Relaxed structures from a DFT study of interstitial H in amorphous In-Ga oxide (In:Ga = 1:2)

They can include metastable forms and reference structures, such as a clean host or a free molecule. Learned potentials proposed many of the starting structures, and made any amorphous part.

A periodic cell (Ga48HIn24O108, charge -1), relaxed in HSE06:
181
Lattice="13.0232 0 0 0 13.0232 0 0 0 13.0232" pbc="T T T"
In 10.219 5.19 0.011
O 2.373 10.514 0.046
O 0.484 7.205 0.158
Ga 11.342 10.584 0.462
O 2.965 1.057 0.642
O 0.507 2.273 0.649
O 9.321 3.354 0.589
Ga 9.293 8.066 0.577
O 9.635 9.924 0.55
O 8.485 6.278 0.677
O 12.037 4.419 0.785
Ga 2.744 12.219 0.812
Ga 7.489 3.442 0.98
In 3.554 4.922 1.021
O 9.042 12.451 1.032
In 2.238 8.473 1.123
Ga 0.509 5.696 1.244
O 11.128 1.293 1.309
O 6.818 1.734 1.296
O 6.915 9.458 1.513
In 5.134 10.611 1.462
O 0.964 12.759 1.565
In 5.85 7.537 1.702
Ga 8.204 10.845 1.689
O 4.212 8.776 1.875
O 6.646 12.108 1.936
Ga 1.709 1.678 2.028
Ga 12.04 2.91 2.003
O 5.276 5.51 1.967
O 2.218 6.351 1.986
O 11.552 11.011 2.207
O 2.691 3.597 2.411
O 3.624 11.713 2.373
O 9.392 8.26 2.5
O 1.468 9.695 2.631
In 10.13 12.952 2.727
O 7.685 4.054 2.767
Ga 6.86 0.704 2.918
O 13.01 5.309 3.043
O 10.048 5.666 3.102
In 0.338 11.543 3.139
O 0.278 2.246 3.158
O 2.863 1.145 3.37
O 10.794 2.932 3.446
O 6.882 6.823 3.447
Ga 6.155 4.945 3.497
Ga 8.733 6.922 3.515
O 8.99 11.038 3.457
Ga 9.351 3.986 3.647
In 10.625 9.559 3.579
O 8.526 0.91 3.739
Ga 3.645 2.697 3.759
In 1.94 5.199 3.889
Ga 11.648 6.173 3.918
O 12.026 7.95 3.918
O 5.442 0.757 4.031
Ga 2.686 10.096 3.971
Ga 3.792 12.696 4.081
O 5.187 3.517 4.19
O 11.62 12.958 4.237
O 1.907 11.756 4.477
O 4.337 10.787 4.565
O 3.732 5.865 4.698
O 12.33 10.387 4.679
In 12.162 1.96 4.928
O 2.708 3.513 5.199
Ga 0.141 8.727 5.194
O 1.953 8.889 5.185
O 9.031 4.386 5.384
O 8.676 7.108 5.356
O 6.355 5.221 5.59
O 1.081 6.347 5.551
O 4.694 8.17 5.58
O 9.945 9.592 5.596
In 8.295 10.94 5.592
O 11.267 5.898 5.745
In 6.593 7.341 5.666
Ga 11.523 11.765 5.721
Ga 4.473 4.573 5.818
O 3.668 0.334 5.87
In 8.764 0.971 5.863
O 0.013 3.658 5.896
O 6.868 9.508 5.947
Ga 5.037 9.908 5.946
O 0.792 1.131 6.025
In 5.431 1.363 6.199
In 2.949 7.243 6.158
O 7.083 12.629 6.202
O 7.314 2.316 6.345
O 10.585 1.867 6.421
Ga 1.556 2.715 6.404
O 9.839 12.193 6.407
Ga 7.569 4.065 6.45
Ga 12.858 5.349 6.472
Ga 9.568 5.984 6.554
In 1.903 12.428 6.575
O 12.439 8.439 6.92
O 12.865 11.664 6.904
O 4.791 3.258 7.05
Ga 10.626 8.858 7.107
O 4.103 5.853 7.442
H 2.638 11.011 7.413
O 8.556 4.914 7.824
O 6.611 7.48 7.804
O 5.013 10.012 7.819
O 9.831 7.384 7.89
O 7.891 10.878 7.948
O 2.343 8.28 7.972
O 1.947 3.249 8.095
Ga 6.788 9.345 8.118
O 5.541 0.71 8.171
Ga 10.961 1.803 8.203
O 0.028 5.697 8.24
Ga 6.756 12.366 8.198
O 10.577 10.241 8.318
In 0.46 7.714 8.563
Ga 9.536 11.842 8.615
Ga 12.709 12.14 8.636
O 1.193 0.137 8.705
Ga 5.276 6.597 8.724
O 11.108 0.029 8.788
In 3.791 4.029 8.765
Ga 3.541 9.377 8.814
O 8.287 0.247 8.899
O 12.241 2.976 8.874
Ga 0.748 4.194 9.207
O 9.738 2.574 9.431
Ga 8.602 4.488 9.673
O 4.499 7.958 9.736
O 7.484 9.097 9.797
O 12.86 10.654 9.762
Ga 5.14 0.781 9.934
O 2.273 5.115 9.872
O 5.279 5.178 9.868
In 9.035 7.713 9.874
O 5.726 11.89 9.907
O 7.325 3.239 10.026
Ga 11.14 10.099 10.107
Ga 8.162 1.574 10.213
O 4.538 2.622 10.197
Ga 1.74 0.63 10.315
O 3.043 10.385 10.273
Ga 11.261 3.441 10.394
O 7.894 6.095 10.398
O 10.924 8.334 10.492
O 9.739 11.222 10.486
O 0.546 7.799 10.598
O 3.523 0.254 10.76
O 12.827 4.532 10.884
O 10.041 4.72 10.931
O 1.56 2.341 11.047
Ga 5.801 3.82 11.083
Ga 4.485 11.275 11.122
O 6.466 1.162 11.234
In 1.731 6.263 11.445
In 1.196 10.528 11.374
Ga 7.237 9.727 11.52
Ga 4.637 8.013 11.58
O 0.947 12.607 11.599
O 9.048 0.921 11.778
O 11.633 2.267 11.824
O 5.388 9.68 11.814
In 3.422 2.138 12.011
Ga 12.186 7.902 11.95
O 8.22 8.228 12.041
Ga 9.387 12.099 12.117
Ga 0.428 3.397 12.215
Ga 7.376 6.254 12.193
O 7.639 11.361 12.236
O 3.068 7.554 12.362
O 12.493 9.685 12.402
O 4.411 3.827 12.52
O 6.98 4.371 12.489
O 11.248 12.124 12.499
O 5.77 7.014 12.635
Ga 10.128 1.897 12.875
O 4.704 12.003 12.86
In 6.597 0.064 12.969
In 12.731 0.45 12.987
O 1.616 4.73 12.952
O 10.845 7.178 12.994

A periodic cell (Ga48In24O108), relaxed in r2SCAN:
180
Lattice="13.0232 0 0 0 13.0232 0 0 0 13.0232" pbc="T T T"
In 10.194 5.213 0.039
O 2.368 10.504 0.036
O 0.463 7.21 0.151
O 9.606 9.964 0.546
Ga 11.317 10.619 0.453
O 0.523 2.276 0.632
O 9.314 3.359 0.61
Ga 9.262 8.101 0.574
O 2.985 1.055 0.684
O 8.449 6.308 0.694
O 12.032 4.422 0.759
Ga 2.741 12.213 0.807
Ga 7.471 3.444 0.984
In 3.545 4.927 1.006
O 8.993 12.496 1.032
In 2.22 8.471 1.138
Ga 0.49 5.689 1.235
O 11.14 1.301 1.292
O 6.776 1.753 1.338
O 6.917 9.463 1.514
In 5.129 10.61 1.468
O 0.963 12.759 1.542
In 5.838 7.541 1.729
Ga 8.19 10.87 1.706
O 4.186 8.788 1.944
Ga 1.709 1.689 2.042
Ga 12.043 2.915 1.978
O 5.257 5.507 1.981
O 2.192 6.354 1.992
O 6.615 12.12 1.987
O 11.526 11.053 2.197
O 2.682 3.572 2.389
O 3.578 11.686 2.394
O 9.376 8.288 2.493
O 1.431 9.698 2.636
In 10.122 12.986 2.728
O 7.662 4.061 2.767
Ga 6.835 0.723 2.96
O 12.983 5.284 3.033
O 10.035 5.673 3.055
In 0.323 11.561 3.131
O 0.259 2.248 3.16
O 10.76 2.939 3.412
O 2.813 1.141 3.459
Ga 6.142 4.945 3.507
O 6.877 6.819 3.457
Ga 8.729 6.935 3.495
O 8.987 11.062 3.466
Ga 9.324 4.001 3.628
In 10.641 9.569 3.561
Ga 3.639 2.706 3.748
O 8.505 0.938 3.769
In 1.908 5.229 3.894
Ga 11.628 6.183 3.886
O 12.044 7.955 3.852
Ga 2.721 10.108 3.908
O 5.394 0.779 4.075
Ga 3.791 12.68 4.098
O 5.175 3.52 4.211
O 11.605 12.968 4.268
O 4.369 10.804 4.546
O 1.906 11.773 4.494
O 3.706 5.89 4.713
O 12.37 10.374 4.654
In 12.069 2.056 4.91
Ga 0.196 8.674 5.145
O 2.679 3.549 5.175
O 2.006 8.976 5.204
O 8.692 7.186 5.336
O 9.022 4.436 5.365
O 1.034 6.516 5.509
O 4.709 8.189 5.544
O 6.341 5.229 5.606
O 10.019 9.717 5.609
In 8.296 10.986 5.593
O 11.23 6.006 5.725
In 6.599 7.351 5.655
Ga 11.491 11.701 5.708
O 12.994 3.851 5.812
Ga 4.459 4.594 5.83
In 8.754 1.005 5.902
Ga 5.052 9.921 5.933
O 3.672 0.164 5.974
O 6.885 9.527 5.973
O 0.64 1.33 6.09
In 5.407 1.364 6.229
In 2.961 7.293 6.172
O 7.06 12.653 6.213
O 10.555 1.953 6.441
O 7.289 2.344 6.373
Ga 1.465 2.909 6.389
In 1.741 12.677 6.43
Ga 7.579 4.087 6.453
Ga 12.824 5.524 6.482
Ga 9.546 6.04 6.547
O 9.854 12.243 6.47
O 12.453 8.476 6.89
O 12.92 11.682 6.853
O 4.715 3.239 7.042
Ga 10.644 8.89 7.106
O 4.113 5.875 7.453
O 8.553 4.957 7.82
O 6.624 7.489 7.797
O 4.981 10.027 7.817
O 9.804 7.439 7.877
O 7.916 10.895 7.948
O 2.351 8.397 7.964
O 1.9 3.318 8.091
Ga 6.803 9.365 8.089
O 5.558 0.725 8.198
Ga 10.992 1.829 8.208
Ga 6.771 12.373 8.224
O 0.042 5.829 8.253
O 10.636 10.284 8.314
In 0.442 7.885 8.604
Ga 9.574 11.868 8.598
Ga 12.744 12.088 8.619
O 1.351 12.977 8.628
Ga 5.344 6.555 8.736
O 11.193 0.052 8.801
In 3.769 4.038 8.78
O 8.316 0.266 8.895
O 12.238 3.057 8.854
Ga 3.638 9.275 8.903
Ga 0.721 4.293 9.196
O 9.753 2.587 9.434
Ga 8.58 4.519 9.668
O 12.905 10.559 9.681
O 4.541 7.889 9.784
O 7.447 9.113 9.788
O 2.274 5.149 9.88
O 5.285 5.143 9.876
In 9.022 7.733 9.882
O 5.757 11.895 9.934
Ga 5.149 0.788 9.96
O 7.315 3.242 9.983
Ga 11.156 10.099 10.13
Ga 8.179 1.598 10.205
O 4.502 2.605 10.196
O 3.071 10.389 10.245
Ga 1.768 0.59 10.263
Ga 11.244 3.494 10.385
O 7.837 6.119 10.378
O 10.967 8.302 10.435
O 9.745 11.222 10.482
O 0.624 7.931 10.646
O 3.532 0.219 10.78
O 12.821 4.589 10.888
O 10.014 4.765 10.931
O 1.534 2.296 11.013
Ga 5.804 3.773 11.087
Ga 4.481 11.299 11.137
O 6.458 1.214 11.264
In 1.208 10.453 11.343
In 1.722 6.288 11.455
Ga 7.223 9.755 11.505
O 0.892 12.562 11.491
Ga 4.652 8.006 11.629
O 9.046 0.942 11.77
O 11.638 2.304 11.806
O 5.373 9.69 11.841
In 3.392 2.135 12.025
Ga 12.169 7.912 11.951
O 8.22 8.253 12.017
Ga 9.367 12.115 12.111
Ga 0.412 3.4 12.19
Ga 7.365 6.246 12.191
O 7.618 11.387 12.228
O 12.424 9.719 12.345
O 3.081 7.545 12.406
O 4.427 3.809 12.525
O 6.998 4.36 12.472
O 11.224 12.16 12.49
O 5.769 7 12.67
In 12.749 0.456 12.937
Ga 10.133 1.915 12.867
O 1.615 4.725 12.943
O 4.69 12.017 12.885
In 6.6 0.092 13.001
O 10.819 7.209 12.998

A periodic cell (Ga48HIn24O108, charge +1), relaxed in r2SCAN:
181
Lattice="13.0232 0 0 0 13.0232 0 0 0 13.0232" pbc="T T T"
In 6.558 0.141 0.041
O 2.261 10.434 0.07
O 0.422 7.231 0.17
Ga 11.268 10.644 0.447
O 0.479 2.281 0.625
O 9.292 3.343 0.552
Ga 9.24 8.105 0.559
O 9.551 9.995 0.558
O 2.921 0.996 0.695
O 8.446 6.304 0.671
O 11.971 4.446 0.76
Ga 2.652 12.163 0.803
Ga 7.477 3.433 0.991
In 3.506 4.888 1.036
O 8.936 12.53 1.043
In 2.119 8.382 1.134
Ga 0.438 5.676 1.236
O 11.097 1.314 1.28
O 6.76 1.779 1.423
In 5.117 10.635 1.379
O 6.849 9.478 1.533
O 0.898 12.706 1.549
Ga 8.151 10.887 1.721
In 5.76 7.598 1.798
Ga 11.991 2.933 1.941
Ga 1.686 1.686 2.034
O 5.177 5.59 2.024
O 2.142 6.286 2.019
O 6.557 12.14 2.025
O 4.069 8.878 2.153
O 11.538 11.009 2.193
O 2.722 3.467 2.416
O 3.503 11.586 2.396
O 9.335 8.299 2.472
O 7.675 4.099 2.747
O 1.397 9.577 2.678
In 10.107 12.99 2.724
Ga 6.8 0.742 3.015
O 12.934 5.26 3.027
O 0.237 2.294 3.134
O 9.988 5.662 3.074
In 0.362 11.47 3.161
O 2.733 1.042 3.444
O 10.735 2.942 3.42
Ga 6.168 4.982 3.468
O 6.864 6.858 3.463
Ga 8.716 6.951 3.496
In 10.617 9.56 3.543
Ga 2.988 9.999 3.54
O 8.964 11.056 3.465
Ga 3.798 2.494 3.689
Ga 9.297 4.002 3.671
O 8.48 0.91 3.802
O 11.944 7.908 3.849
In 1.803 4.96 3.923
Ga 11.579 6.128 3.896
O 5.268 0.88 4.048
O 5.2 3.564 4.126
Ga 3.684 12.621 4.175
O 11.587 12.918 4.269
O 4.404 10.81 4.544
O 12.386 10.302 4.647
O 1.918 11.711 4.567
In 12.082 2.018 4.845
O 3.473 5.787 4.825
Ga 0.139 8.561 5.132
O 2.876 3.271 5.186
O 2.023 9.133 5.212
O 8.702 7.207 5.339
O 8.95 4.441 5.402
O 0.961 6.786 5.491
O 4.657 8.165 5.511
O 0.31 4.076 5.58
O 6.295 5.26 5.561
O 10.048 9.805 5.629
In 8.261 11.011 5.587
Ga 4.449 4.501 5.742
O 11.218 5.898 5.748
In 6.593 7.354 5.67
H 1.962 9.99 5.666
Ga 11.448 11.613 5.697
In 8.785 1.022 5.923
Ga 5.036 9.894 5.935
O 3.649 0.175 6.026
O 6.869 9.518 5.965
O 0.543 1.423 6.197
O 7.027 12.662 6.206
In 5.4 1.363 6.269
O 7.297 2.328 6.339
In 2.956 7.24 6.258
O 10.624 1.979 6.388
Ga 1.546 2.922 6.375
In 1.683 12.756 6.436
Ga 7.468 4.089 6.473
Ga 12.878 5.627 6.461
O 9.841 12.261 6.494
Ga 9.507 6.012 6.554
O 12.907 11.668 6.82
O 12.399 8.499 6.907
O 4.893 3.311 7.062
Ga 10.594 8.891 7.128
O 4.141 5.919 7.51
O 8.448 4.957 7.846
O 6.627 7.503 7.806
O 4.97 10.024 7.822
O 9.745 7.433 7.871
O 2.31 8.466 7.941
O 7.904 10.895 7.94
Ga 11.185 1.794 8.115
O 1.965 3.393 8.051
Ga 6.799 9.368 8.088
O 5.598 0.746 8.231
O 0.105 5.885 8.233
Ga 6.776 12.375 8.237
O 10.632 10.272 8.353
In 0.385 7.977 8.64
Ga 9.602 11.848 8.573
Ga 12.751 12.018 8.601
O 1.324 12.965 8.623
O 11.237 0.034 8.787
O 8.357 0.249 8.849
O 12.34 3.077 8.798
In 3.823 4.098 8.765
Ga 5.392 6.546 8.789
Ga 3.636 9.255 8.915
Ga 0.775 4.341 9.167
O 9.906 2.563 9.293
O 12.927 10.471 9.629
Ga 8.491 4.561 9.694
O 4.53 7.873 9.814
O 7.406 9.134 9.8
O 5.41 5.093 9.884
O 2.306 5.186 9.884
In 8.999 7.762 9.905
Ga 5.132 0.842 9.976
Ga 8.492 1.634 10.031
O 5.838 11.998 10.024
O 4.436 2.625 10.098
O 7.398 3.115 10.074
Ga 11.164 10.092 10.204
Ga 1.75 0.57 10.269
Ga 11.296 3.485 10.333
O 3.083 10.372 10.255
O 7.825 6.145 10.438
O 10.991 8.256 10.358
O 9.732 11.222 10.498
O 3.509 0.145 10.709
O 0.65 7.947 10.681
O 12.85 4.549 10.869
O 10.003 4.712 10.867
O 1.62 2.248 11.059
Ga 5.781 3.642 11.14
Ga 4.46 11.359 11.115
In 1.199 10.414 11.322
In 1.741 6.284 11.469
Ga 7.194 9.783 11.516
O 0.854 12.521 11.478
Ga 4.637 8.037 11.65
O 8.901 0.949 11.741
O 5.852 1.453 11.666
O 11.596 2.25 11.749
Ga 12.145 7.905 11.927
O 5.341 9.729 11.869
O 8.214 8.303 12.012
In 3.556 2 12.06
Ga 0.513 3.36 12.143
Ga 9.304 12.114 12.117
Ga 7.293 6.221 12.236
O 12.267 9.763 12.208
O 7.549 11.423 12.263
O 4.328 3.842 12.49
O 6.933 4.354 12.506
O 3.085 7.54 12.451
O 11.153 12.208 12.516
O 5.76 7.082 12.733
Ga 10.101 1.89 12.821
In 12.728 0.456 12.926
O 4.591 12.017 12.898
O 1.573 4.736 12.953
In 10.163 5.203 12.997
O 10.785 7.212 12.951

A periodic cell (Ga48HIn24O108, charge +1), relaxed in HSE06:
181
Lattice="13.0232 0 0 0 13.0232 0 0 0 13.0232" pbc="T T T"
In 6.583 0.127 0.036
O 2.281 10.451 0.064
O 0.441 7.221 0.165
O 9.299 3.346 0.528
Ga 11.287 10.619 0.474
O 0.472 2.275 0.608
Ga 9.261 8.089 0.563
O 9.567 9.976 0.56
O 2.903 0.98 0.682
O 8.478 6.289 0.656
O 11.973 4.464 0.793
Ga 2.641 12.158 0.825
Ga 7.494 3.434 0.988
In 3.527 4.872 1.035
O 8.948 12.508 1.043
In 2.106 8.376 1.102
Ga 0.453 5.679 1.234
O 11.084 1.313 1.285
O 6.784 1.774 1.411
In 5.127 10.653 1.376
O 6.836 9.488 1.546
O 0.885 12.697 1.56
Ga 8.163 10.873 1.723
In 5.77 7.601 1.796
Ga 11.982 2.932 1.923
Ga 1.679 1.681 2.026
O 5.177 5.605 2.025
O 2.173 6.271 1.993
O 6.565 12.145 2.015
O 4.078 8.873 2.13
O 11.538 10.998 2.222
O 2.742 3.451 2.404
O 3.506 11.566 2.406
O 9.337 8.305 2.486
O 1.423 9.581 2.65
O 7.692 4.108 2.743
In 10.097 12.981 2.723
Ga 6.797 0.743 3.006
O 12.965 5.341 3.042
O 0.248 2.341 3.115
O 9.994 5.702 3.115
In 0.372 11.43 3.157
O 2.743 1.023 3.411
O 10.748 2.976 3.412
Ga 6.18 4.987 3.453
O 6.858 6.867 3.462
Ga 8.708 6.977 3.528
Ga 3.039 9.92 3.491
O 8.959 11.066 3.466
In 10.597 9.574 3.587
Ga 3.82 2.46 3.675
Ga 9.314 4.034 3.675
O 8.478 0.908 3.786
In 1.818 4.912 3.885
Ga 11.592 6.182 3.905
O 11.959 7.959 3.901
O 5.264 0.888 4.043
O 5.192 3.579 4.094
Ga 3.641 12.596 4.182
O 11.586 12.994 4.245
O 4.353 10.787 4.562
O 1.86 11.751 4.603
O 12.32 10.36 4.699
In 12.086 2.053 4.823
O 3.419 5.755 4.859
O 2.888 3.231 5.159
Ga 0.133 8.606 5.204
O 1.979 9.222 5.204
O 8.974 4.412 5.416
O 8.644 7.14 5.37
H 1.891 10.178 5.408
O 4.626 8.144 5.501
O 0.349 4.107 5.552
O 6.29 5.244 5.557
O 0.96 6.855 5.58
O 9.902 9.646 5.608
In 8.253 10.972 5.591
Ga 4.447 4.473 5.716
In 6.563 7.34 5.689
Ga 11.508 11.758 5.691
O 11.222 5.91 5.753
In 8.773 1.006 5.894
Ga 4.994 9.87 5.948
O 3.647 0.175 6.018
O 6.823 9.514 5.974
O 0.544 1.458 6.172
O 7.054 12.653 6.193
In 5.397 1.36 6.266
O 7.292 2.319 6.328
In 2.949 7.227 6.277
O 10.618 1.945 6.365
Ga 1.56 2.942 6.359
Ga 12.884 5.632 6.448
O 9.848 12.225 6.441
Ga 7.481 4.079 6.46
In 1.688 12.807 6.461
Ga 9.511 5.997 6.575
O 12.925 11.735 6.845
O 4.864 3.295 7.048
O 12.378 8.535 6.958
Ga 10.559 8.883 7.119
O 4.131 5.913 7.523
O 6.597 7.506 7.814
O 4.941 10.001 7.829
O 8.451 4.933 7.85
O 9.759 7.411 7.901
O 7.885 10.893 7.936
O 1.968 3.398 8.04
O 2.31 8.427 7.967
Ga 11.16 1.808 8.099
Ga 6.776 9.368 8.096
O 5.582 0.723 8.213
O 0.08 5.841 8.228
Ga 6.781 12.379 8.223
O 10.604 10.28 8.324
In 0.398 7.903 8.617
Ga 9.593 11.857 8.556
Ga 12.753 12.065 8.625
O 1.323 13.008 8.643
O 11.216 0.046 8.752
O 8.353 0.257 8.832
O 12.338 3.048 8.802
In 3.824 4.088 8.767
Ga 5.365 6.548 8.793
Ga 3.612 9.251 8.936
Ga 0.772 4.32 9.165
O 9.898 2.565 9.292
Ga 8.518 4.541 9.7
O 12.891 10.546 9.685
O 4.526 7.877 9.824
O 7.426 9.134 9.797
O 5.405 5.094 9.882
O 2.295 5.178 9.882
In 8.993 7.752 9.912
Ga 5.14 0.834 9.966
Ga 8.499 1.624 10.035
O 5.835 11.997 10.012
O 4.471 2.624 10.092
O 7.414 3.109 10.101
Ga 11.132 10.111 10.145
Ga 1.774 0.588 10.286
O 3.067 10.377 10.27
Ga 11.314 3.441 10.352
O 10.938 8.316 10.422
O 7.862 6.124 10.455
O 9.738 11.259 10.477
O 0.589 7.876 10.649
O 3.524 0.14 10.707
O 12.867 4.487 10.876
O 10.033 4.686 10.869
O 1.696 2.259 11.063
Ga 5.786 3.659 11.135
Ga 4.466 11.358 11.116
In 1.184 10.477 11.348
In 1.743 6.285 11.461
Ga 7.201 9.772 11.518
O 0.861 12.565 11.496
O 8.895 0.931 11.743
O 5.845 1.422 11.673
O 11.575 2.192 11.746
Ga 4.643 8.04 11.655
Ga 12.151 7.925 11.936
O 5.351 9.728 11.852
O 8.203 8.291 12.03
In 3.621 1.962 12.077
Ga 0.601 3.348 12.136
Ga 9.32 12.099 12.12
Ga 7.304 6.224 12.244
O 12.367 9.741 12.314
O 7.566 11.41 12.261
O 3.073 7.561 12.421
O 4.335 3.82 12.498
O 6.922 4.362 12.518
O 11.164 12.174 12.534
O 5.766 7.088 12.739
Ga 10.088 1.879 12.821
In 12.707 0.453 12.938
O 1.592 4.744 12.947
O 4.614 12.013 12.898
In 10.187 5.197 12.976
O 10.806 7.202 12.955

A periodic cell (Ga48HIn24O108, charge +1), relaxed in r2SCAN:
181
Lattice="13.0232 0 0 0 13.0232 0 0 0 13.0232" pbc="T T T"
In 6.536 0.101 0.041
In 10.172 5.193 -0.001
O 2.243 10.481 0.049
O 0.44 7.264 0.173
Ga 9.242 8.095 0.543
Ga 11.292 10.607 0.474
O 0.479 2.306 0.591
O 9.279 3.341 0.59
O 9.572 9.979 0.583
O 2.944 1.018 0.697
O 8.439 6.293 0.667
O 11.973 4.47 0.808
Ga 2.703 12.179 0.805
Ga 7.45 3.436 0.994
In 3.531 4.911 0.984
In 2.201 8.459 1.146
O 8.948 12.522 1.073
Ga 0.444 5.711 1.231
O 11.091 1.306 1.283
O 6.766 1.763 1.409
O 6.877 9.474 1.54
In 5.097 10.619 1.544
O 0.899 12.759 1.489
In 5.799 7.553 1.731
Ga 8.149 10.88 1.715
Ga 11.988 2.921 1.929
Ga 1.678 1.699 2.012
O 5.233 5.516 1.962
O 2.173 6.339 1.99
O 4.15 8.794 1.998
O 6.572 12.133 2.042
O 11.593 10.854 2.247
O 2.684 3.531 2.358
O 3.5 11.666 2.425
O 9.335 8.245 2.46
In 10.067 0.034 2.747
O 1.434 9.67 2.657
O 7.65 4.077 2.77
Ga 6.791 0.746 3.01
O 12.976 5.319 3.05
O 0.209 2.247 3.111
O 10.007 5.639 3.052
In 0.369 11.539 3.074
O 10.709 2.894 3.405
O 2.734 1.124 3.468
Ga 6.123 4.954 3.483
O 6.846 6.816 3.453
Ga 8.692 6.89 3.458
In 10.568 9.512 3.528
O 8.966 11.043 3.476
Ga 9.295 3.98 3.65
Ga 3.652 2.654 3.721
O 8.458 0.933 3.834
In 1.903 5.2 3.868
Ga 11.581 6.155 3.883
O 11.975 7.951 3.869
Ga 2.74 10.074 3.913
O 5.312 0.839 4.076
Ga 3.732 12.679 4.118
O 5.151 3.548 4.185
O 11.566 12.859 4.25
O 1.882 11.749 4.54
O 4.373 10.817 4.556
O 3.66 5.899 4.733
O 12.659 10.307 4.769
In 12.071 2.053 4.865
O 2.669 3.53 5.125
Ga 0.273 8.392 5.131
O 2.042 8.929 5.204
O 8.719 7.251 5.289
O 8.989 4.462 5.38
O 0.985 6.549 5.509
H 0.234 10.652 5.463
O 6.324 5.247 5.601
In 6.613 7.363 5.642
O 4.731 8.204 5.56
O 10.216 9.941 5.604
In 8.253 11.049 5.58
O 11.204 6.01 5.73
Ga 11.331 11.681 5.725
O 12.993 3.886 5.757
Ga 4.449 4.586 5.799
Ga 5.066 9.938 5.944
O 3.65 0.173 5.988
In 8.726 1.059 5.962
O 6.91 9.541 5.958
O 0.594 1.368 6.116
In 2.997 7.288 6.208
O 7.008 12.677 6.218
In 5.383 1.366 6.255
O 10.595 1.944 6.398
O 7.265 2.372 6.446
Ga 1.455 2.943 6.359
Ga 7.545 4.119 6.474
Ga 12.786 5.521 6.498
Ga 9.514 6.078 6.539
O 9.765 12.305 6.534
In 1.722 12.739 6.45
O 12.843 11.713 6.795
O 12.467 8.463 6.884
O 4.693 3.24 7.009
Ga 10.686 8.927 7.113
O 4.137 5.882 7.458
O 8.524 4.983 7.842
O 6.65 7.487 7.788
O 9.747 7.511 7.822
O 5.003 10.04 7.836
O 7.907 10.898 7.944
O 1.904 3.398 8.037
O 2.348 8.391 7.976
Ga 11.142 1.793 8.13
Ga 6.82 9.354 8.082
O 5.542 0.7 8.215
Ga 6.754 12.361 8.245
O 0.01 5.849 8.262
O 10.653 10.292 8.345
In 0.424 7.92 8.63
Ga 9.578 11.842 8.61
Ga 12.737 12.023 8.602
O 1.331 12.941 8.601
Ga 5.392 6.528 8.742
O 11.218 0.031 8.795
In 3.772 4.069 8.761
O 8.327 0.242 8.877
O 12.326 3.013 8.854
Ga 3.656 9.247 8.907
Ga 0.731 4.324 9.177
O 9.863 2.572 9.304
O 12.935 10.465 9.605
Ga 8.544 4.524 9.687
O 5.395 5.071 9.825
O 4.551 7.848 9.78
O 7.443 9.129 9.786
O 2.269 5.186 9.872
In 9.014 7.751 9.882
Ga 5.124 0.813 9.971
O 5.851 11.993 10.046
Ga 8.462 1.622 10.058
O 4.447 2.603 10.073
O 7.388 3.116 10.058
Ga 1.767 0.564 10.246
Ga 11.185 10.079 10.211
O 3.093 10.361 10.248
O 10.997 8.243 10.348
Ga 11.294 3.425 10.388
O 7.859 6.117 10.409
O 9.754 11.216 10.51
O 3.506 0.117 10.727
O 0.645 7.944 10.671
O 12.84 4.5 10.899
O 10.015 4.672 10.909
O 1.668 2.244 11.04
Ga 5.78 3.655 11.098
Ga 4.476 11.322 11.137
In 1.202 10.433 11.299
O 0.789 12.537 11.398
In 1.768 6.324 11.457
Ga 7.214 9.772 11.507
Ga 4.661 8.023 11.619
O 5.838 1.429 11.67
O 8.861 0.924 11.766
O 11.529 2.158 11.757
O 5.371 9.704 11.798
Ga 12.155 7.898 11.928
O 8.231 8.29 11.998
In 3.606 1.981 12.057
Ga 0.63 3.38 12.131
Ga 9.32 12.096 12.137
Ga 7.32 6.191 12.201
O 12.257 9.765 12.177
O 7.576 11.398 12.287
O 4.317 3.865 12.422
O 3.101 7.569 12.423
O 6.941 4.332 12.482
O 11.153 12.181 12.581
O 5.776 7.033 12.673
In 12.706 0.493 12.859
Ga 10.048 1.871 12.853
O 1.596 4.784 12.944
O 4.612 11.958 12.933
O 10.793 7.203 12.953
